Relaxed surfaces of LiGeSbTe3 (P1)

Miller indices refer to the conventional cell with roughly a = 7.4 Å, b = 4.3 Å, c = 6.1 Å, alpha = 90.0°, beta = 113.0°, gamma = 73.2°. A slab's termination, or an adsorbate's site, needn't be the most stable one. Unless it was free, the lattice is the bulk crystal's, which may come from another functional.

A (10-2) slab (5 Ge, 5 Li, 5 Sb and 15 Te atoms), relaxed in r2SCAN+rVV10 with the first 6 atoms held:
30
Lattice="4.3919 0 0 0.0119 12.8066 0 0 0 26.5317" pbc="T T F"
Sb 4.394 4.189 13.183
Ge 4.373 8.486 13.161
Li 4.341 12.697 13.248
Te 1.888 6.384 13.289
Te 1.87 10.554 13.304
Te 1.895 2.009 13.371
Sb 0.136 4.197 7.311
Te 1.956 6.381 7.341
Te 1.889 10.548 7.27
Te 1.886 1.965 7.438
Ge 0.089 8.495 7.455
Li 0.021 12.639 7.626
Ge 2.108 2.074 10.232
Te 4.04 4.143 10.172
Te 4.091 8.426 10.234
Sb 2.117 10.623 10.213
Li 2.137 6.316 10.255
Te 4.037 12.793 10.4
Te 3.993 12.798 16.147
Ge 2.085 2.087 16.326
Te 4.015 4.144 16.285
Li 2.118 6.317 16.299
Te 4.059 8.441 16.267
Sb 2.087 10.612 16.397
Li 4.364 12.643 18.914
Ge 4.399 8.472 19.038
Te 1.821 1.991 19.134
Sb 0.065 4.206 19.15
Te 1.895 6.393 19.185
Te 1.823 10.542 19.297
